Relaxed structures: amorphous In44Ge24Si19Sn13 oxide

A learned potential made each cell by melting and quenching, and DFT then relaxed it at 0 K.

A cell of the glass, with its volume free (Ge9In16O66Si7Sn5), relaxed in r2SCAN+rVV10:
103
Lattice="10.8527 0 0 0 10.8527 0 0 0 10.8527" pbc="T T T"
O 6.264 2.441 0.181
O 8.66 5.545 0.201
O 0.395 9.739 0.161
O 8.747 8.5 0.361
In 7.124 4.304 0.485
In 4.103 3.1 0.611
Ge 0.89 4.519 0.611
O 5.679 8.346 0.625
O 3.469 6.875 0.825
In 1.838 8.151 0.762
O 0.711 6.248 0.857
O 1.917 3.028 1.044
O 2.881 10.001 1.133
O 7.5 0.366 1.204
In 1.532 0.77 1.318
In 9.603 6.858 1.481
Si 4.868 7.215 1.532
In 9.397 10.153 1.539
O 4.82 1.406 1.938
O 8.142 3.017 1.929
In 4.757 10.102 2.019
O 10.447 1.088 2.124
O 5.709 5.862 2.088
O 0.064 8.301 2.308
O 0.116 4.157 2.401
O 3.764 4.217 2.486
Sn 6.667 1.769 2.687
O 4.73 8.098 2.894
O 8.376 6.351 3.027
O 2.445 1.501 3.193
Sn 9.693 2.696 3.174
Si 5.11 4.791 3.2
In 1.966 3.509 3.346
O 6.11 3.577 3.487
O 8.943 9.615 3.458
O 1.301 10.082 3.493
O 6.22 10.72 3.512
O 2.061 7.454 3.718
Si 0.862 8.525 3.717
O 8.299 1.316 3.99
Ge 2.493 0.196 4.347
O 3.921 10.047 4.275
Ge 8.672 5.628 4.528
Si 8.64 10.651 4.607
O 8.754 3.876 4.708
O 4.714 5.545 4.651
O 0.253 2.658 4.761
In 3.757 7.743 4.783
O 2.348 4.562 5.088
Ge 5.653 10.175 5.111
O 10.337 5.986 5.155
O 0.136 8.572 5.164
O 4.251 2.654 5.562
O 5.529 8.455 5.63
O 7.489 10.059 5.655
O 9.738 0.061 5.804
Ge 3.972 4.368 5.889
O 7.608 6.003 5.869
O 2.045 0.423 5.984
In 0.63 4.473 6.283
Ge 10.724 7.317 6.324
O 5.14 0.353 6.387
Sn 0.37 1.352 6.356
In 7.273 7.922 6.609
O 2.745 8.494 6.556
O 7.303 1.818 6.739
Ge 5.491 2.076 6.746
In 8.066 3.788 6.864
O 5.918 3.969 6.887
O 1.112 6.393 7.14
O 9.34 8.022 7.139
O 1.486 2.821 7.273
O 3.646 4.921 7.501
O 9.838 4.56 7.609
Sn 8.4 0.363 7.721
O 9.885 1.728 7.745
Ge 2.528 9.26 8.051
O 7.318 9.519 8.268
O 4.903 1.903 8.405
O 1.332 10.549 8.352
In 5.676 5.282 8.605
O 4.53 7.076 8.646
O 7.142 7.099 8.69
O 3.988 10.085 8.7
In 2.578 6.256 8.756
O 9.756 10.018 8.921
O 7.731 4.34 9.017
Sn 8.855 8.166 9.227
Si 4.345 0.717 9.335
In 1.395 2.742 9.286
O 10.135 6.658 9.306
Ge 9.396 5.034 9.375
O 2.007 8.168 9.363
In 5.635 8.621 9.427
O 7.966 1.117 9.506
Si 0.272 10.575 9.613
O 2.146 4.614 9.986
O 0.437 1.205 10.238
O 3.201 1.506 10.184
O 10.542 3.888 10.243
O 5.586 0.087 10.258
O 5.189 4.695 10.545
Si 6.922 1.013 10.67

A cell of the glass, with its volume free (Ge9In16O64Si7Sn4), relaxed in r2SCAN+rVV10:
100
Lattice="10.9619 0 0 0 10.9619 0 0 0 10.9619" pbc="T T T"
O 9.362 1.524 0.001
In 3.062 3.244 0.057
O 7.677 10.487 0.133
O 9.563 4.731 0.219
O 4.22 6.21 0.176
O 4.316 1.283 0.478
O 4.293 9.339 0.638
Sn 2.83 10.881 0.561
Ge 5.687 5.474 0.671
In 8.637 6.436 0.786
In 2.812 7.542 0.856
Sn 5.981 2.122 1.038
O 5.108 3.879 1.134
O 6.866 8.201 1.069
Si 9.396 1.904 1.601
O 1.822 9.236 1.559
O 10.732 2.668 1.925
O 7.887 2.829 1.904
Ge 5.447 8.862 1.854
O 9.854 7.437 1.986
O 2.43 3.552 2.063
O 6.99 5.575 2.052
O 9.103 0.567 2.42
O 2.342 0.472 2.451
O 4.677 7.458 2.526
O 2.142 6.441 2.598
O 6.1 10.238 2.673
O 5.475 1.841 3.01
Si 2.243 4.847 2.99
Ge 7.633 4.243 3.057
In 1.209 2.077 3.263
Ge 1.628 9.97 3.316
O 9.241 4.727 3.47
Ge 9.943 7.877 3.628
O 10.886 9.427 3.573
Si 5.864 0.442 3.759
O 3.695 4.969 3.798
O 0.966 4.483 3.915
Sn 3.543 7.071 4.133
O 8.478 8.764 4.261
O 2.829 8.993 4.266
In 9.233 10.787 4.254
O 6.556 3.946 4.383
Si 10.418 4.223 4.495
O 4.543 0.157 4.635
O 1.213 0.278 4.621
O 10.389 2.546 4.558
In 4.56 3.217 4.57
O 7.146 0.588 4.698
O 10.654 6.778 4.735
O 2.706 2.331 4.913
O 5.051 8.158 5.054
O 7.877 6.178 5.604
Ge 4.28 9.692 5.642
In 7.075 8.062 5.691
O 3.053 6.411 5.904
Ge 2.163 1.027 6.066
O 10.203 4.502 6.076
O 9.158 0.146 6.275
In 7.073 4.521 6.515
In 9.925 2.293 6.617
O 5.119 3.406 6.614
In 9.935 6.567 6.699
O 5.843 9.807 6.699
O 3.026 10.464 6.652
In 7.108 0.739 6.87
O 7.896 2.67 6.868
O 0.629 1.032 6.954
O 0.146 8.289 7.25
O 5.688 6.275 7.398
Ge 3.947 6.605 7.389
O 8.336 8.194 7.376
O 2.787 1.973 7.637
In 9.714 9.763 7.82
O 3.674 8.288 7.866
Ge 4.422 2.527 8.023
O 5.381 1.017 8.078
O 8.534 5.344 8.155
O 2.993 5.553 8.386
O 0.275 5.73 8.493
In 1.65 8.889 8.54
O 10.437 2.724 8.631
In 4.771 10.013 8.649
O 8.311 0.279 8.691
In 7.232 6.948 8.727
In 0.986 1.267 9.014
O 0.203 10.298 9.201
Sn 9.929 4.453 9.338
Si 1.7 5.769 9.335
O 4.457 3.413 9.482
O 6.289 8.838 9.489
O 2.926 10.3 9.568
O 1.773 7.286 10.003
Si 8.12 0.823 10.191
O 8.61 7.989 10.199
O 6.913 1.894 10.308
O 1.584 4.576 10.393
O 6.921 5.763 10.445
Si 7.407 8.968 10.676
O 1.776 1.543 10.849

A cell of the glass, with its volume free (Ge8In16O64Si7Sn5), relaxed in r2SCAN+rVV10:
100
Lattice="10.8583 0 0 0 10.8583 0 0 0 10.8583" pbc="T T T"
In 3.71 3.333 0.102
Sn 2.585 8.383 0.072
O 10.148 0.258 0.169
O 6.666 5.242 0.194
In 9.604 2.417 0.306
O 2.349 10.42 0.317
O 9.028 4.332 0.465
O 8.299 9.584 0.588
O 1.798 2.412 0.656
O 4.448 8.22 0.826
Sn 6.096 1.422 0.899
Si 7.606 4.393 1.227
O 1.834 7.016 1.293
Si 9.652 10.017 1.417
O 9.081 7.268 1.491
O 0.134 9.173 1.552
O 4.325 1.917 1.693
O 7.064 2.955 1.767
O 3.198 4.557 1.774
In 2.624 0.817 1.983
O 10.419 2.323 2.14
In 0.997 3.807 2.107
Sn 0.139 7.265 2.164
Sn 5.066 8.964 2.483
O 6.3 10.673 2.451
O 7.746 5.257 2.637
Si 8.013 6.903 2.619
O 6.613 7.658 2.839
O 3.105 9.67 2.83
O 9.155 10.566 2.847
O 10.824 5.407 2.865
Si 3.503 4.341 3.367
O 1.285 0.427 3.543
O 2.201 3.395 3.812
O 4.915 3.799 3.846
In 10.136 1.255 3.938
Ge 7.196 0.035 4.026
O 0.589 8.269 3.984
Ge 1.765 9.608 3.992
O 8.798 7.043 4.064
O 8.004 1.598 4.158
O 3.242 5.791 4.219
In 9.36 4.985 4.447
O 4.98 8.851 4.485
O 10.313 3.17 4.666
In 6.378 2.778 4.752
O 5.77 0.705 4.976
O 7.823 9.549 4.965
In 6.573 7.741 5.264
In 9.785 8.588 5.353
O 7.674 4.338 5.585
O 10.68 10.6 5.562
In 1.071 3.83 5.687
O 0.028 5.79 5.735
O 2.328 9.629 5.683
O 5.581 5.807 5.766
Ge 3.83 5.592 5.86
In 4.521 10.28 6.103
O 3.041 4.054 6.348
O 2.956 1.023 6.378
Ge 1.33 0.243 6.472
O 8.316 7.43 6.515
O 0.619 1.922 6.894
O 5.732 3.13 6.893
Ge 6.652 4.695 7.024
O 5.705 8.693 7.062
O 3.312 6.467 7.316
O -0.001 8.051 7.252
O 10.24 4.004 7.411
O 8.769 1.691 7.581
In 3.773 2.536 7.637
Sn 10.333 6.008 7.657
Si 10.152 2.455 7.801
O 5.117 0.712 7.913
In 7.733 8.577 8.11
O 1.038 10.429 8.142
O 5.959 5.835 8.239
In 6.921 1.938 8.512
O 7.642 4.167 8.503
Si 0.236 9.025 8.535
O 1.117 5.637 8.683
Si 2.697 5.705 8.714
In 4.918 7.691 8.78
O 7.285 10.502 8.782
O 9.573 9.522 8.903
O 3.329 4.215 9.047
O 8.969 6.47 9.012
O 3.65 9.349 9.076
Ge 4.34 0.074 9.42
O 3.124 1.42 9.351
O 10.677 2.245 9.355
Ge 7.344 5.814 9.499
O 6.804 7.609 9.714
O 3.34 6.734 9.801
O 0.958 8.347 9.753
In 1.22 0.84 10.011
Ge 8.525 10.571 10.011
O 5.522 2.553 10.106
O 7.879 1.373 10.535
O 5.331 10.698 10.824

A cell of the glass, with its volume free (Ge9In16O66Si7Sn5), relaxed in r2SCAN+rVV10:
103
Lattice="10.8959 0 0 0 10.8959 0 0 0 10.8959" pbc="T T T"
In 10.805 10.628 0.08
O 0.636 1.691 0.235
O 5.511 2.528 0.213
O 9.518 4.82 0.15
O 7.521 7.398 0.204
O 9.977 8.645 0.206
O 2.998 3.135 0.717
In 3.65 5.061 0.711
O 2.848 7.131 0.663
In 7.117 1.126 0.794
O 7.68 10.018 0.905
O 8.717 2.309 1.122
O 7.344 5.048 1.427
Ge 4.251 1.934 1.502
In 3.819 9.879 1.566
O 5.335 0.455 1.713
In 8.684 8.515 1.804
O 4.923 6.245 1.883
O 2.893 0.821 1.995
O 10.871 10.692 2.116
In 9.082 4.042 2.194
O 0.216 3.489 2.375
O 2.397 5.292 2.502
In 1.049 1.585 2.601
Ge 6.497 6.024 2.614
O 10.678 5.952 2.554
O 2.147 8.893 2.778
In 3.267 7.162 2.941
O 4.696 2.839 3.008
Si 0.92 4.84 3.01
O 7.657 7.267 3.117
O 4.971 8.664 3.098
O 9.993 8.6 3.392
Ge 0.603 9.55 3.402
O 2.039 2.927 3.942
O 6.053 5.239 4.122
O 8.801 4.663 4.161
In 9.569 6.597 4.195
O 1.023 0.103 4.313
Ge 3.677 2.832 4.448
Ge 5.833 9 4.599
O 7.222 10.103 4.57
O 0.856 5.014 4.652
O 8.22 1.796 4.755
O 3.601 6.849 4.991
O 0.698 8.16 5.202
Si 7.349 0.641 5.426
Ge 5.118 5.957 5.409
O 5.814 1.188 5.549
O 3.357 1.329 5.496
O 10.81 2.483 5.639
O 4.265 4.111 5.555
O 6.217 7.529 5.574
O 4.607 9.746 5.641
In 8.818 3.45 5.85
Si 0.707 3.911 5.863
O 9.015 7.687 5.934
Si 4.544 0.394 6.149
In 1.247 0.83 6.212
Si 10.411 8.505 6.284
O 10.224 10.123 6.442
In 2.418 7.825 6.495
O 1.981 3.497 6.743
O 10.435 4.749 6.703
O 7.529 4.931 6.922
O 2.244 9.824 6.878
O 7.757 0.385 6.983
O 5.006 5.894 7.173
In 7.52 7.032 7.353
Sn 3.531 4.558 7.481
O 2.172 6.038 7.534
O 10.883 7.741 7.646
O 4.435 0.421 7.761
O 6.099 2.97 8.041
Sn 9.278 10.807 8.102
O 1.323 1.169 8.317
Si 7.32 3.989 8.279
O 8.731 3.188 8.38
In 0.269 5.577 8.449
O 6.061 7.946 8.669
O 8.454 9.018 8.719
In 2.556 10.376 8.817
O 3.635 3.186 8.885
O 0.037 9.799 9.027
O 9.143 6.556 9.082
O 3.08 8.132 9.071
Sn 5.124 1.696 9.22
Ge 10.118 8.154 9.373
O 0.728 3.887 9.541
O 7.01 4.992 9.525
Ge 4.655 7.425 9.648
O 6.489 0.281 9.74
O 9.259 0.83 9.822
O 4.322 5.73 9.75
Sn 2.031 2.395 9.86
O 0.743 7.142 9.93
Sn 6.893 9.226 10.135
O 3.461 0.861 10.15
In 9.827 2.853 10.219
Si 2.046 7.941 10.447
Ge 8.119 5.79 10.629
O 5.002 8.735 10.864
O 1.975 9.525 10.86

A cell of the glass, with its volume free (Ge9In16O66Si7Sn5), relaxed in r2SCAN+rVV10:
103
Lattice="10.9053 0 0 0 10.9053 0 0 0 10.9053" pbc="T T T"
In 0.375 5.244 0.063
O 9.21 5.237 0.091
O 10.627 7.325 0.193
O 2.664 9.291 0.174
O 10.722 10.135 0.369
O 3.478 2.97 0.53
O 0.785 3.043 0.643
O 4.31 5.612 0.626
O 9.085 1.806 0.669
In 7.96 3.603 0.672
O 6.398 2.118 0.917
In 3.172 7.435 0.911
Si 2.751 10.722 0.863
O 6.832 5.184 1.247
O 4.23 0.293 1.329
O 8.486 8.013 1.343
O 5.586 7.967 1.442
Si 2.139 3.442 1.484
O 1.813 5.046 1.661
In 10.424 8.733 1.962
O 1.746 0.076 2.096
Sn 4.785 2.036 2.086
O 7.589 10.85 2.157
Sn 5.284 5.631 2.416
O 1.418 7.943 2.373
In 9.337 1.274 2.702
O 2.721 2.675 2.806
O 9.306 3.353 2.874
O 3.599 6.615 3.042
In 7.186 8.18 2.972
O 5.195 3.747 3.068
O 10.47 10.542 3.226
O 10.388 6.069 3.272
Sn 1.677 6.331 3.48
Si 6.903 0.141 3.661
O 5.75 1.313 3.773
Ge 1.348 10.866 3.807
Ge 10.251 4.389 3.851
O 6.408 6.448 3.897
O 1.156 4.299 3.954
O 9.182 8.361 3.961
O 6.424 9.622 4.193
O 0.772 1.604 4.308
O 3.093 10.783 4.375
O 8.211 0.777 4.467
Ge 1.955 2.842 4.735
In 5.59 3.12 5.058
Sn 9.776 6.872 5.235
O 0.807 9.798 5.213
O 3.556 2.537 5.343
In 9.481 10.104 5.252
O 1.038 7.025 5.354
O 9.839 4.809 5.501
O 4.512 5.045 5.597
O 7.152 4.211 5.938
Sn 6.2 6.069 5.966
O 8.013 6.955 6.133
Ge 3.263 10.682 6.101
O 1.415 3.523 6.367
O 10.138 8.363 6.593
Ge 1.05 8.545 6.556
O 2.873 8.963 6.625
O 10.185 0.727 6.659
O 2.12 0.88 6.862
O 5.819 7.881 6.929
O 8.046 10.208 6.872
O 4.784 10.82 6.956
In 3.438 3.957 7.093
O 5.368 2.717 7.234
O 8.535 2.499 7.446
In 10.494 3.75 7.439
Si 0.656 0.676 7.545
In 7.764 8.321 7.719
Ge 8.554 0.753 7.823
Ge 7.474 4.04 7.852
O 3.155 5.978 7.896
O 6.107 5.35 7.999
In 4.105 7.892 7.959
Ge 5.348 1.192 8.056
O 8.956 4.957 8.093
O 0.779 10.028 8.059
O 1.2 7.613 8.171
O 0.409 1.891 8.61
O 6.903 0.812 8.696
Si 1.788 6.188 8.747
O 0.7 5.002 8.801
O 2.923 3.241 8.952
O 9.079 7.972 9.246
O 9.218 0.244 9.382
O 4.466 1.183 9.56
O 6.999 3.593 9.601
In 0.03 8.896 9.642
O 4.632 7.838 9.92
Si 3.223 2.113 10.001
In 5.754 5.231 10.107
O 7.002 7 10.23
O 2.062 6.468 10.3
O 6.631 9.589 10.311
O 2.187 0.92 10.574
In 10.837 1.208 10.558
Ge 8.789 7.001 10.781
Si 5.987 8.221 10.774
In 7.399 0.478 10.872

A cell of the glass, with its volume free (Ge9In16O64Si7Sn4), relaxed in r2SCAN+rVV10:
100
Lattice="10.8767 0 0 0 10.8767 0 0 0 10.8767" pbc="T T T"
O 8.594 9.27 0.415
In 9.443 7.264 0.458
In 1.012 1.791 0.636
O 2.883 8.486 0.594
O 9.847 1.519 0.682
O 5.605 3.302 0.687
O 0.339 8.278 0.943
O 8.238 3.571 1
O 1.373 10.688 0.989
O 1.681 5.85 1.131
O 5.654 6.407 1.144
In 5.053 1.305 1.158
Sn 4.76 8.232 1.179
O 3.092 2.041 1.401
Si 8.679 2.104 1.581
Ge 1.858 7.485 1.712
O 7.393 1.084 1.848
In 6.598 4.71 1.934
In 7.84 9.699 2.346
Sn 0.327 9.829 2.443
O 1.018 3.067 2.459
O 8.874 7.682 2.533
O 3.671 4.607 2.567
O 10.103 5.226 2.605
O 5.919 8.964 2.558
O 3.513 7.232 2.65
Ge 2.837 3.089 2.769
O 9.17 2.488 3.137
O 9.527 10.505 3.08
O 4.989 0.646 3.159
Ge 10.471 3.665 3.309
O 1.144 8.117 3.268
O 6.227 3.36 3.516
Si 3.67 5.87 3.64
Ge 9.123 6.336 3.611
O 7.582 5.54 3.733
O 1.362 10.834 3.912
In 6.754 1.455 3.982
In 5.016 9.799 4.307
O 3.106 2.539 4.364
O 5.101 5.873 4.37
O 2.354 5.805 4.554
O 7.138 10.339 4.587
O 0.066 3.679 4.971
O 9.981 6.368 5.116
Sn 6.475 4.468 5.159
In 1.056 7.258 5.247
O 4.363 8.286 5.514
O 10.425 9.168 5.491
Ge 0.909 10.268 5.488
In 1.665 2.582 5.746
O 5.98 2.104 5.93
In 8.522 9.781 6.048
O 3.982 10.818 5.995
O 8.171 3.741 6.074
O 1.98 9.061 6.221
O 0.799 0.78 6.545
In 10.093 4.716 6.628
O 8.011 7.861 6.598
Ge 4.616 1.364 6.833
O 5.589 4.897 6.825
In 5.231 6.874 6.846
O 8.861 0.752 6.924
Ge 3.648 9.204 7.034
O 3.305 2.479 7.06
O 0.903 6.266 7.079
O 0.631 3.233 7.52
In 7.463 2.276 7.553
O 5.416 9.068 7.63
O 3.298 7.377 7.72
Si 8.228 7.104 8.006
O 9.006 5.68 8.095
O 5.614 0.879 8.2
Sn 10.473 1.243 8.19
Si 1.802 6.918 8.28
O 6.699 6.76 8.473
O 3.419 10.077 8.655
O 9.218 2.668 8.751
In 2.312 3.025 8.837
O 1.094 8.152 9.005
O 8.92 8.08 9.139
Ge 5.453 10.102 9.138
O 6.771 3.428 9.198
O 7.296 10.244 9.171
O 10.002 10.442 9.245
O 1.992 5.658 9.334
O 1.269 1.153 9.395
O 4.136 2.69 9.61
Si 8.671 9.643 9.702
O 4.968 5.232 9.778
In 8.698 4.291 9.902
Si 5.344 3.657 9.969
In 1.755 9.81 9.982
Ge 6.134 6.494 10.193
O 5.531 8.18 10.216
O 10.388 5.558 10.516
O 1.267 3.629 10.571
Si 1.095 5.228 10.641
O 7.774 5.999 10.796
O 5.021 10.508 10.862
